Relaxed structures: amorphous Sc0.8Ti0.2O1.6 on 4H-SiC

The learned potential PET-MAD made the insulator by melting and quenching. DFT then relaxed each cell, the stacks only partly.

A periodic stack with two interfaces, and hydrogen caps where the channel is cut (C120H24O76Sc32Si120Ti8), relaxed in r2SCAN:
380
Lattice="9.2284 5.328 0 -9.2284 5.328 0 0 0 46.0334" pbc="T T T"
Si 1.552 2.646 -0.004
Si 0 5.301 0.018
Si 1.57 7.985 0
C -3.066 1.769 0.6
C 0.01 1.766 0.598
C -4.626 4.431 0.598
C -1.533 4.412 0.618
C 1.541 4.418 0.616
C 4.62 4.432 0.62
C -6.148 7.09 0.608
C -3.067 7.074 0.618
C 0.026 7.087 0.606
C 3.108 7.096 0.599
C -1.518 9.76 0.605
C 1.537 9.757 0.614
Si -3.076 1.776 2.501
Si 0 1.774 2.505
Si -4.618 4.439 2.504
Si -1.537 4.433 2.512
Si 1.538 4.433 2.513
Si 4.616 4.44 2.506
Si -6.152 7.1 2.508
Si -3.076 7.097 2.505
Si 0.006 7.1 2.505
Si 3.087 7.102 2.502
Si -1.532 9.766 2.499
Si 1.535 9.765 2.51
C -1.538 0.888 3.142
C 1.538 0.888 3.142
C -6.152 3.552 3.142
C -3.076 3.552 3.142
C 0 3.552 3.142
C 3.076 3.552 3.142
C 6.152 3.552 3.142
C -4.614 6.216 3.142
C -1.538 6.216 3.142
C 1.538 6.216 3.142
C 4.614 6.216 3.142
C 0 8.88 3.142
Si -1.538 0.888 5.036
Si 1.538 0.888 5.036
Si -6.152 3.552 5.036
Si -3.076 3.552 5.036
Si 0 3.552 5.036
Si 3.076 3.552 5.036
Si 6.152 3.552 5.036
Si -4.614 6.216 5.036
Si -1.538 6.216 5.036
Si 1.538 6.216 5.036
Si 4.614 6.216 5.036
Si 0 8.88 5.036
C -3.076 1.776 5.666
C 0 1.776 5.666
C 3.076 1.776 5.666
C -7.69 4.44 5.666
C -4.614 4.44 5.666
C -1.538 4.44 5.666
C 1.538 4.44 5.666
C 4.614 4.44 5.666
C 7.69 4.44 5.666
C -3.076 7.104 5.666
C 0 7.104 5.666
C 3.076 7.104 5.666
Si -3.076 1.776 7.554
Si 0 1.776 7.554
Si 3.076 1.776 7.554
Si -7.69 4.44 7.554
Si -4.614 4.44 7.554
Si -1.538 4.44 7.554
Si 1.538 4.44 7.554
Si 4.614 4.44 7.554
Si 7.69 4.44 7.554
Si -3.076 7.104 7.554
Si 0 7.104 7.554
Si 3.076 7.104 7.554
C 0 0 8.178
C -4.614 2.664 8.178
C -1.538 2.664 8.178
C 1.538 2.664 8.178
C 4.614 2.664 8.178
C -6.152 5.328 8.178
C -3.076 5.328 8.178
C 0 5.328 8.178
C 3.076 5.328 8.178
C 6.152 5.328 8.178
C -1.538 7.992 8.178
C 1.538 7.992 8.178
Si 0 0 10.071
Si -4.614 2.664 10.071
Si -1.538 2.664 10.071
Si 1.538 2.664 10.071
Si 4.614 2.664 10.071
Si -6.152 5.328 10.071
Si -3.076 5.328 10.071
Si 0 5.328 10.071
Si 3.076 5.328 10.071
Si 6.152 5.328 10.071
Si -1.538 7.992 10.071
Si 1.538 7.992 10.071
C -3.076 1.776 10.702
C 0 1.776 10.702
C 3.076 1.776 10.702
C -7.69 4.44 10.702
C -4.614 4.44 10.702
C -1.538 4.44 10.702
C 1.538 4.44 10.702
C 4.614 4.44 10.702
C 7.69 4.44 10.702
C -3.076 7.104 10.702
C 0 7.104 10.702
C 3.076 7.104 10.702
H -3.076 1.776 11.772
H 0 1.776 11.772
H 3.076 1.776 11.772
H -7.69 4.44 11.772
H -4.614 4.44 11.772
H -1.538 4.44 11.772
H 1.538 4.44 11.772
H 4.614 4.44 11.772
H 7.69 4.44 11.772
H -3.076 7.104 11.772
H 0 7.104 11.772
H 3.076 7.104 11.772
H -3.076 1.776 15.632
H 0 1.776 15.632
H 3.076 1.776 15.632
H -7.69 4.44 15.632
H -4.614 4.44 15.632
H -1.538 4.44 15.632
H 1.538 4.44 15.632
H 4.614 4.44 15.632
H 7.69 4.44 15.632
H -3.076 7.104 15.632
H 0 7.104 15.632
H 3.076 7.104 15.632
C -3.076 1.776 16.702
C 0 1.776 16.702
C 3.076 1.776 16.702
C -7.69 4.44 16.702
C -4.614 4.44 16.702
C -1.538 4.44 16.702
C 1.538 4.44 16.702
C 4.614 4.44 16.702
C 7.69 4.44 16.702
C -3.076 7.104 16.702
C 0 7.104 16.702
C 3.076 7.104 16.702
Si 0 0 17.333
Si -4.614 2.664 17.333
Si -1.538 2.664 17.333
Si 1.538 2.664 17.333
Si 4.614 2.664 17.333
Si -6.152 5.328 17.333
Si -3.076 5.328 17.333
Si 0 5.328 17.333
Si 3.076 5.328 17.333
Si 6.152 5.328 17.333
Si -1.538 7.992 17.333
Si 1.538 7.992 17.333
C 0 0 19.227
C -4.614 2.664 19.227
C -1.538 2.664 19.227
C 1.538 2.664 19.227
C 4.614 2.664 19.227
C -6.152 5.328 19.227
C -3.076 5.328 19.227
C 0 5.328 19.227
C 3.076 5.328 19.227
C 6.152 5.328 19.227
C -1.538 7.992 19.227
C 1.538 7.992 19.227
Si -3.076 1.776 19.85
Si 0 1.776 19.85
Si 3.076 1.776 19.85
Si -7.69 4.44 19.85
Si -4.614 4.44 19.85
Si -1.538 4.44 19.85
Si 1.538 4.44 19.85
Si 4.614 4.44 19.85
Si 7.69 4.44 19.85
Si -3.076 7.104 19.85
Si 0 7.104 19.85
Si 3.076 7.104 19.85
C -3.076 1.776 21.738
C 0 1.776 21.738
C 3.076 1.776 21.738
C -7.69 4.44 21.738
C -4.614 4.44 21.738
C -1.538 4.44 21.738
C 1.538 4.44 21.738
C 4.614 4.44 21.738
C 7.69 4.44 21.738
C -3.076 7.104 21.738
C 0 7.104 21.738
C 3.076 7.104 21.738
Si -1.538 0.888 22.368
Si 1.538 0.888 22.368
Si -6.152 3.552 22.368
Si -3.076 3.552 22.368
Si 0 3.552 22.368
Si 3.076 3.552 22.368
Si 6.152 3.552 22.368
Si -4.614 6.216 22.368
Si -1.538 6.216 22.368
Si 1.538 6.216 22.368
Si 4.614 6.216 22.368
Si 0 8.88 22.368
C -1.538 0.888 24.262
C 1.538 0.888 24.262
C -6.152 3.552 24.262
C -3.076 3.552 24.262
C 0 3.552 24.262
C 3.076 3.552 24.262
C 6.152 3.552 24.262
C -4.614 6.216 24.262
C -1.538 6.216 24.262
C 1.538 6.216 24.262
C 4.614 6.216 24.262
C 0 8.88 24.262
Si -3.078 1.778 24.907
Si -0.01 1.771 24.916
Si 3.074 1.785 24.875
Si -4.611 4.442 24.882
Si -1.537 4.439 24.905
Si 1.536 4.439 24.879
Si 4.62 4.439 24.894
Si 7.683 4.446 24.93
Si -3.077 7.106 24.912
Si -0.004 7.107 24.894
Si 3.079 7.107 24.894
Si 1.535 9.764 24.899
C 1.531 4.447 26.748
C -3.095 1.803 26.808
C -0.034 1.767 26.826
C 3.057 1.809 26.751
C -1.536 4.448 26.815
C 4.62 4.447 26.784
C -4.617 4.465 26.769
C -3.087 7.116 26.84
C -0.015 7.116 26.778
C 3.084 7.111 26.791
C 1.537 9.761 26.797
C 7.663 4.463 26.854
Si -6.164 5.368 27.319
Si -4.627 2.704 27.414
Si 1.5 2.676 27.393
Si 4.581 2.688 27.409
Si -3.078 5.326 27.429
Si 0.022 5.342 27.389
Si 3.074 5.319 27.359
Si 1.535 7.964 27.416
Si -1.565 2.67 27.463
Si 6.111 5.377 27.49
Si -1.532 8.011 27.457
Si 0.002 10.642 27.488
O 1.482 2.65 29.01
O 0.121 5.318 29.038
O 3.086 5.254 28.98
O -6.08 5.507 28.966
O 1.49 7.809 29.05
O -1.692 2.749 29.119
O 4.537 2.7 29.096
O -4.607 2.897 29.08
O -3.07 5.315 29.108
O 5.92 5.54 29.13
O -1.51 7.979 29.122
O 0.081 10.466 29.106
Ti -5.224 4.38 30.227
Sc -3.065 7.144 30.167
Sc 2.748 1.951 30.257
Sc -1.194 4.422 30.306
Sc 0.329 8.92 30.272
Sc 4.48 4.74 30.449
Sc 1.716 5.785 30.396
Sc -3.118 2.015 30.542
O -6.824 4.182 31.101
O 2.77 3.791 31.23
O -4.772 5.899 31.328
O -1.992 6.014 31.436
O 3.523 6.292 31.354
O 5.458 3.208 31.54
O -4.473 3.318 31.622
O 1.085 7.328 31.641
O -2.021 3.29 31.726
O 0.326 4.85 31.786
O 6.194 5.712 31.83
O -1.085 8.716 31.882
O 1.717 1.51 31.998
Sc 2.894 7.933 32.322
Ti 6.63 4.13 32.511
Sc 1.433 3.375 32.612
Sc -3.183 4.742 32.644
Sc -0.523 6.724 32.648
Sc -6.239 5.58 32.965
O 2.196 9.207 33.813
O -4.53 4.673 34.051
O -2.073 6.147 34.098
O 6.145 3.6 34.337
O -5.743 6.957 34.357
O -0.263 7.954 34.453
O 1.728 3.785 34.579
Sc 4.13 3.333 35.059
Ti -1.861 7.623 35.126
Sc 1.29 9.016 35.577
Sc -4.979 5.563 35.755
Ti 0.832 3.746 36.221
O -0.656 2.606 36.439
O -6.864 5.266 36.47
O 3.706 4.6 36.556
O -4.322 7.445 36.565
O -0.269 10.119 36.557
O 1.965 7.527 36.703
O 0.27 5.275 36.77
O -3.259 4.849 36.93
O -1.539 7.705 36.969
O 5.303 7.401 37.113
Ti -2.517 3.154 37.239
Sc 0.807 0.981 37.276
Sc 3.504 6.389 37.447
O 1.88 2.749 37.451
Sc 3.79 3.037 38.074
Sc -2.933 6.513 38.113
Sc 0.446 6.804 38.064
Sc -1.347 9.622 38.14
O -2.044 3.185 38.945
O 2.122 6.264 39.008
O -0.018 0.685 39.138
O -1.263 6.177 39.148
O 4.144 4.648 39.239
O 6.589 5.762 39.237
O -4.765 6.678 39.231
O -2.8 8.478 39.23
O -0.006 8.627 39.335
Sc -1.558 1.829 40.224
Ti 5.753 4.519 40.273
Sc -1.345 7.492 40.6
Sc 2.863 5.55 40.733
Sc 0.352 10.107 40.691
Sc -4.702 6.169 41.189
O 7.695 4.58 41.387
O 4.566 4.631 41.708
O -3.001 6.97 41.69
O 2.781 7.133 41.948
O 0.129 1.548 42.046
O -2.672 1.91 41.963
O -4.424 4.278 42.045
O -7.341 4.738 41.974
O 1.677 4.522 42.086
O -0.204 6.915 42.084
O 3.043 1.826 42.193
O -1.584 4.335 42.281
Ti -3.033 3.458 42.995
Sc 0.078 3.511 43.022
Ti -7.502 6.212 43.123
Sc 3.164 8.773 43.054
Sc 3.496 3.684 43.187
Sc 7.595 5.829 43.163
Sc 1.387 6.346 43.2
Sc -1.809 6.362 43.262
O 0.09 0.127 44.331
O -1.513 2.599 44.32
O 1.56 2.611 44.326
O -4.5 2.795 44.318
O 4.596 2.683 44.416
O -3.011 5.131 44.387
O -0.023 5.245 44.37
O -6.323 5.295 44.357
O 2.95 5.272 44.39
O 6.226 5.335 44.399
O -1.522 7.898 44.418
O 1.721 7.978 44.386
Si -1.53 2.638 46.007
Si -4.583 2.66 45.987
Si -9.212 5.318 45.995
Si -6.166 5.319 46.028
Si -3.077 5.29 46.027
Si 3.083 5.312 46.026
Si 6.16 5.306 46.016
Si -4.591 7.979 46.025
Si -1.53 7.978 46.022

A periodic stack with two interfaces, and hydrogen caps where the channel is cut (C120H24O76Sc32Si120Ti8), relaxed in r2SCAN:
380
Lattice="9.2284 5.328 0 -9.2284 5.328 0 0 0 46.3446" pbc="T T T"
Si -6.146 5.301 0.014
Si 3.104 5.322 0.017
Si 1.539 7.981 0.023
Si 4.648 7.967 -0.002
Si 0.001 10.635 0.037
C -3.051 1.762 0.625
C 0.011 1.772 0.603
C -4.615 4.42 0.619
C -1.539 4.443 0.573
C 1.545 4.436 0.625
C 4.639 4.436 0.611
C -6.162 7.091 0.611
C -3.092 7.077 0.615
C -0.005 7.096 0.611
C 3.088 7.102 0.613
C -1.535 9.742 0.613
C 1.543 9.756 0.638
Si -3.071 1.772 2.505
Si 0.002 1.777 2.504
Si -4.613 4.437 2.509
Si -1.54 4.442 2.486
Si 1.538 4.436 2.511
Si 4.622 4.44 2.504
Si -6.155 7.101 2.508
Si -3.079 7.096 2.503
Si -0.003 7.101 2.507
Si 3.08 7.104 2.508
Si -1.539 9.762 2.509
Si 1.54 9.765 2.522
C -1.538 0.888 3.142
C 1.538 0.888 3.142
C -6.152 3.552 3.142
C -3.076 3.552 3.142
C 0 3.552 3.142
C 3.076 3.552 3.142
C 6.152 3.552 3.142
C -4.614 6.216 3.142
C -1.538 6.216 3.142
C 1.538 6.216 3.142
C 4.614 6.216 3.142
C 0 8.88 3.142
Si -1.538 0.888 5.036
Si 1.538 0.888 5.036
Si -6.152 3.552 5.036
Si -3.076 3.552 5.036
Si 0 3.552 5.036
Si 3.076 3.552 5.036
Si 6.152 3.552 5.036
Si -4.614 6.216 5.036
Si -1.538 6.216 5.036
Si 1.538 6.216 5.036
Si 4.614 6.216 5.036
Si 0 8.88 5.036
C -3.076 1.776 5.666
C 0 1.776 5.666
C 3.076 1.776 5.666
C -7.69 4.44 5.666
C -4.614 4.44 5.666
C -1.538 4.44 5.666
C 1.538 4.44 5.666
C 4.614 4.44 5.666
C 7.69 4.44 5.666
C -3.076 7.104 5.666
C 0 7.104 5.666
C 3.076 7.104 5.666
Si -3.076 1.776 7.554
Si 0 1.776 7.554
Si 3.076 1.776 7.554
Si -7.69 4.44 7.554
Si -4.614 4.44 7.554
Si -1.538 4.44 7.554
Si 1.538 4.44 7.554
Si 4.614 4.44 7.554
Si 7.69 4.44 7.554
Si -3.076 7.104 7.554
Si 0 7.104 7.554
Si 3.076 7.104 7.554
C 0 0 8.178
C -4.614 2.664 8.178
C -1.538 2.664 8.178
C 1.538 2.664 8.178
C 4.614 2.664 8.178
C -6.152 5.328 8.178
C -3.076 5.328 8.178
C 0 5.328 8.178
C 3.076 5.328 8.178
C 6.152 5.328 8.178
C -1.538 7.992 8.178
C 1.538 7.992 8.178
Si 0 0 10.071
Si -4.614 2.664 10.071
Si -1.538 2.664 10.071
Si 1.538 2.664 10.071
Si 4.614 2.664 10.071
Si -6.152 5.328 10.071
Si -3.076 5.328 10.071
Si 0 5.328 10.071
Si 3.076 5.328 10.071
Si 6.152 5.328 10.071
Si -1.538 7.992 10.071
Si 1.538 7.992 10.071
C -3.076 1.776 10.702
C 0 1.776 10.702
C 3.076 1.776 10.702
C -7.69 4.44 10.702
C -4.614 4.44 10.702
C -1.538 4.44 10.702
C 1.538 4.44 10.702
C 4.614 4.44 10.702
C 7.69 4.44 10.702
C -3.076 7.104 10.702
C 0 7.104 10.702
C 3.076 7.104 10.702
H -3.076 1.776 11.772
H 0 1.776 11.772
H 3.076 1.776 11.772
H -7.69 4.44 11.772
H -4.614 4.44 11.772
H -1.538 4.44 11.772
H 1.538 4.44 11.772
H 4.614 4.44 11.772
H 7.69 4.44 11.772
H -3.076 7.104 11.772
H 0 7.104 11.772
H 3.076 7.104 11.772
H -3.076 1.776 15.632
H 0 1.776 15.632
H 3.076 1.776 15.632
H -7.69 4.44 15.632
H -4.614 4.44 15.632
H -1.538 4.44 15.632
H 1.538 4.44 15.632
H 4.614 4.44 15.632
H 7.69 4.44 15.632
H -3.076 7.104 15.632
H 0 7.104 15.632
H 3.076 7.104 15.632
C -3.076 1.776 16.702
C 0 1.776 16.702
C 3.076 1.776 16.702
C -7.69 4.44 16.702
C -4.614 4.44 16.702
C -1.538 4.44 16.702
C 1.538 4.44 16.702
C 4.614 4.44 16.702
C 7.69 4.44 16.702
C -3.076 7.104 16.702
C 0 7.104 16.702
C 3.076 7.104 16.702
Si 0 0 17.333
Si -4.614 2.664 17.333
Si -1.538 2.664 17.333
Si 1.538 2.664 17.333
Si 4.614 2.664 17.333
Si -6.152 5.328 17.333
Si -3.076 5.328 17.333
Si 0 5.328 17.333
Si 3.076 5.328 17.333
Si 6.152 5.328 17.333
Si -1.538 7.992 17.333
Si 1.538 7.992 17.333
C 0 0 19.227
C -4.614 2.664 19.227
C -1.538 2.664 19.227
C 1.538 2.664 19.227
C 4.614 2.664 19.227
C -6.152 5.328 19.227
C -3.076 5.328 19.227
C 0 5.328 19.227
C 3.076 5.328 19.227
C 6.152 5.328 19.227
C -1.538 7.992 19.227
C 1.538 7.992 19.227
Si -3.076 1.776 19.85
Si 0 1.776 19.85
Si 3.076 1.776 19.85
Si -7.69 4.44 19.85
Si -4.614 4.44 19.85
Si -1.538 4.44 19.85
Si 1.538 4.44 19.85
Si 4.614 4.44 19.85
Si 7.69 4.44 19.85
Si -3.076 7.104 19.85
Si 0 7.104 19.85
Si 3.076 7.104 19.85
C -3.076 1.776 21.738
C 0 1.776 21.738
C 3.076 1.776 21.738
C -7.69 4.44 21.738
C -4.614 4.44 21.738
C -1.538 4.44 21.738
C 1.538 4.44 21.738
C 4.614 4.44 21.738
C 7.69 4.44 21.738
C -3.076 7.104 21.738
C 0 7.104 21.738
C 3.076 7.104 21.738
Si -1.538 0.888 22.369
Si 1.538 0.888 22.369
Si -6.152 3.552 22.369
Si -3.076 3.552 22.369
Si 0 3.552 22.369
Si 3.076 3.552 22.369
Si 6.152 3.552 22.369
Si -4.614 6.216 22.369
Si -1.538 6.216 22.369
Si 1.538 6.216 22.369
Si 4.614 6.216 22.369
Si 0 8.88 22.369
C -1.538 0.888 24.262
C 1.538 0.888 24.262
C -6.152 3.552 24.262
C -3.076 3.552 24.262
C 0 3.552 24.262
C 3.076 3.552 24.262
C 6.152 3.552 24.262
C -4.614 6.216 24.262
C -1.538 6.216 24.262
C 1.538 6.216 24.262
C 4.614 6.216 24.262
C 0 8.88 24.262
Si -3.071 1.774 24.885
Si 0.001 1.775 24.895
Si 3.079 1.777 24.894
Si -4.613 4.439 24.87
Si -1.528 4.439 24.899
Si 1.535 4.443 24.904
Si 4.611 4.444 24.901
Si -3.081 7.113 24.884
Si -0.002 7.107 24.908
Si 3.068 7.103 24.896
Si -1.54 9.765 24.907
Si 1.533 9.765 24.894
C -3.065 1.781 26.768
C 0.002 1.775 26.777
C 3.081 1.78 26.788
C -4.61 4.439 26.754
C -1.521 4.448 26.803
C 7.678 4.438 26.826
C 1.53 4.451 26.808
C 4.601 4.463 26.808
C -3.097 7.131 26.767
C -0.01 7.118 26.808
C 3.054 7.114 26.804
C 1.526 9.767 26.789
Si -3.07 5.353 27.312
Si 4.622 7.982 27.334
Si -0.003 0.007 27.409
Si -1.522 2.663 27.44
Si 1.532 2.659 27.413
Si 4.597 2.686 27.435
Si -6.158 5.325 27.364
Si 3.055 5.345 27.423
Si 6.147 5.353 27.417
Si -1.559 7.976 27.443
Si 0.007 5.351 27.457
Si 1.513 8.007 27.469
O 1.609 2.67 29.031
O -6.12 5.202 29
O -3.082 5.407 28.954
O 4.653 7.963 28.988
O -1.475 2.576 29.054
O 4.573 2.835 29.098
O 3.022 5.386 29.123
O 6.122 5.39 29.088
O 0.041 5.495 29.112
O -1.701 7.867 29.094
O 1.483 8.014 29.132
O 0.015 10.642 29.064
Sc -4.459 4.367 29.983
Sc 2.886 3.413 30.242
Sc 6.192 3.597 30.29
Sc -7.677 4.694 30.336
Sc -1.682 6.034 30.332
Sc 4.641 6.414 30.341
Sc -1.122 1.162 30.378
Ti 1.531 6.352 30.414
O 2.948 7.216 31.222
O 0.761 1.081 31.411
O -2.956 1.853 31.417
O -3.022 4.68 31.444
O 7.507 4.711 31.425
O 4.716 4.669 31.486
O -5.712 4.805 31.459
O 1.885 4.78 31.504
O -0.008 6.589 31.468
O -2.687 7.377 31.602
O 3.315 2.282 31.964
O 1.013 9.079 32.064
Sc -0.845 8.425 32.549
Sc -4.339 6.261 32.573
Ti -2.861 3.362 32.936
Sc 6.237 5.626 32.886
Sc 2.849 8.843 32.902
Ti 1.741 1.369 32.956
O -0.998 3.945 33.136
Sc 3.379 4.093 33.115
Sc 0.502 5.406 33.264
O 4.675 7.72 33.45
O 1.575 3.139 33.683
O -6.352 5.495 33.81
O -2.03 1.842 33.942
O -3.518 4.817 33.944
O -0.275 7.111 33.988
O 7.351 4.261 34.077
O 2.354 5.679 34.148
O 4.786 5.081 34.244
O -4.253 7.527 34.213
O 0.465 1.069 34.324
Ti -0.217 2.94 34.585
O 2.533 8.27 34.846
Ti 3.635 6.791 34.872
O 0.252 4.583 35.358
Sc 8.046 5.714 35.354
Sc 5.718 3.678 35.498
Sc -3.629 6.083 35.504
Sc -0.37 7.669 35.869
Sc -6.954 5.022 35.991
O -0.868 2.287 36.236
O -2.301 7.424 36.195
O -0.09 9.609 36.392
O -5.187 5.957 36.583
O 3.61 6.184 36.615
Sc 1.734 5.142 36.684
O 6.553 5.263 36.721
O 4.365 3.546 37.074
O 1.6 1.205 37.163
O 0.764 6.801 37.313
O 2.549 9.09 37.42
Sc 0.218 2.327 37.897
Sc 3.299 1.965 37.968
O 1.652 3.709 38.004
Sc 4.945 5.189 38.044
Sc -1.16 9.982 38.215
Ti 1.557 8.161 38.492
O 6.421 4.027 39.069
O -0.624 1.015 39.189
O -5.961 5.718 39.397
O 0.235 9.152 39.396
O 2.663 7.494 39.662
O 4.588 5.598 40.13
O 3.817 2.745 40.238
Sc 5.405 3.887 40.713
Sc -0.002 0.023 40.929
Ti -5.849 6.456 40.943
Sc 3.72 7.069 41.216
O 1.619 1.047 41.751
O -3.913 2.673 42.155
O 7.78 5.913 42.235
O -4.58 5.959 42.233
O 1.991 6.263 42.311
O -2.892 8.611 42.339
O 2.852 8.841 42.34
O 0.113 9.034 42.288
Ti 1.447 7.945 42.937
Sc -4.705 4.159 43.371
Sc -2.729 1.736 43.488
Sc -1.495 9.589 43.474
Sc -3.381 7.096 43.594
Sc 1.645 4.72 43.7
Sc 1.522 0.878 43.77
O 1.558 2.691 44.638
O -3.264 5.303 44.635
O -4.434 2.644 44.713
O -1.508 2.657 44.669
O -6.204 5.267 44.687
O 0.134 5.335 44.678
O 3.102 5.281 44.738
O 6.328 5.367 44.659
O -1.688 7.921 44.691
O -4.666 7.951 44.71
O 1.504 8.006 44.726
O 0.038 10.612 44.721
Si -1.523 2.665 46.293
Si 1.545 2.674 46.34
Si 4.601 2.658 46.332
Si -3.099 5.301 46.289
Si 0.009 5.329 46.312
Si 6.177 5.324 46.314
Si -1.56 7.953 46.338
